Relaxed crystal structures

Li4H2Te3 (P-3m1), relaxed in r2SCAN+D4:
{"group": "P-3m1", "cell": {"a": 4.692, "c": 10.89}, "sites": [["Te", "1a", 0, 0, 0], ["Li", "2c", 0, 0, 0.2761], ["Li", "2d", "1/3", "2/3", 0.0702], ["Te", "2d", "1/3", "2/3", 0.3289], ["H", "2d", "1/3", "2/3", 0.4806]]}

Cd2Te3I4 (P-3m1), relaxed in r2SCAN+D4:
{"group": "P-3m1", "cell": {"a": 4.241, "c": 20.913}, "sites": [["Te", "1a", 0, 0, 0], ["Te", "2d", "1/3", "2/3", 0.0856], ["I", "2d", "1/3", "2/3", 0.7503], ["Cd", "2c", 0, 0, 0.3325], ["I", "2d", "1/3", "2/3", 0.4151]]}

V2Te3I4 (P-3m1), relaxed in r2SCAN+D4:
{"group": "P-3m1", "cell": {"a": 4.132, "c": 20.599}, "sites": [["Te", "1a", 0, 0, 0], ["Te", "2d", "1/3", "2/3", 0.0892], ["I", "2d", "1/3", "2/3", 0.7406], ["V", "2c", 0, 0, 0.3361], ["I", "2d", "1/3", "2/3", 0.4128]]}

Cd2Te3I2Br2 (P-3m1), relaxed in r2SCAN+D4:
{"group": "P-3m1", "cell": {"a": 4.166, "c": 20.228}, "sites": [["Te", "1a", 0, 0, 0], ["Te", "2d", "1/3", "2/3", 0.0902], ["I", "2d", "1/3", "2/3", 0.7383], ["Cd", "2c", 0, 0, 0.3486], ["Br", "2d", "1/3", "2/3", 0.4223]]}

Zn2Te3I4 (P-3m1), relaxed in r2SCAN+D4:
{"group": "P-3m1", "cell": {"a": 4.1, "c": 20.697}, "sites": [["Te", "1a", 0, 0, 0], ["Te", "2d", "1/3", "2/3", 0.0895], ["I", "2d", "1/3", "2/3", 0.7421], ["Zn", "2c", 0, 0, 0.3355], ["I", "2d", "1/3", "2/3", 0.4129]]}

Cd2Te3I2Br2 (P-3m1), relaxed in r2SCAN+rVV10:
{"group": "P-3m1", "cell": {"a": 4.153, "c": 20.014}, "sites": [["Te", "1a", 0, 0, 0], ["Te", "2d", "1/3", "2/3", 0.0914], ["I", "2d", "1/3", "2/3", 0.7388], ["Cd", "2c", 0, 0, 0.3491], ["Br", "2d", "1/3", "2/3", 0.4236]]}

La2O2Te3I2 (P-3m1), relaxed in r2SCAN+rVV10:
{"group": "P-3m1", "cell": {"a": 4.151, "c": 17.937}, "sites": [["Te", "1a", 0, 0, 0], ["Te", "2d", "1/3", "2/3", 0.1021], ["I", "2c", 0, 0, 0.2915], ["La", "2d", "1/3", "2/3", 0.5831], ["O", "2d", "1/3", "2/3", 0.4509]]}

Cd2Te3Br4 (P-3m1), relaxed in r2SCAN+D4:
{"group": "P-3m1", "cell": {"a": 4.079, "c": 19.693}, "sites": [["Te", "1a", 0, 0, 0], ["Te", "2d", "1/3", "2/3", 0.0946], ["Br", "2d", "1/3", "2/3", 0.7359], ["Cd", "2c", 0, 0, 0.3416], ["Br", "2d", "1/3", "2/3", 0.4189]]}

Cd2Te3I2Br2 (P21/m), relaxed in r2SCAN+D4:
{"group": "P2_1/m", "cell": {"a": 7.181, "b": 4.169, "c": 20.558, "beta": 90.68}, "sites": [["Te", "2e", 0.2507, 0.25, -0.0008], ["Te", "2e", 0.584, 0.25, 0.0895], ["Te", "2e", 0.9097, 0.25, 0.9116], ["I", "2e", 0.9277, 0.25, 0.2506], ["Br", "2e", 0.5707, 0.25, 0.7389], ["Cd", "2e", 0.2678, 0.25, 0.3341], ["Cd", "2e", 0.2405, 0.25, 0.664], ["Br", "2e", 0.5973, 0.25, 0.4088], ["I", "2e", 0.8998, 0.25, 0.5804]]}

Cd2Te3I2Br2 (P-3m1), relaxed in r2SCAN+D4:
{"group": "P-3m1", "cell": {"a": 4.169, "c": 40.075}, "sites": [["Cd", "2c", 0, 0, 0.0884], ["Cd", "2c", 0, 0, 0.2411], ["Te", "2c", 0, 0, 0.417], ["Te", "2d", "1/3", "2/3", 0.3714], ["Te", "2d", "1/3", "2/3", 0.5371], ["I", "2d", "1/3", "2/3", 0.0447], ["I", "2d", "1/3", "2/3", 0.7151], ["Br", "2d", "1/3", "2/3", 0.204], ["Br", "2d", "1/3", "2/3", 0.8745]]}
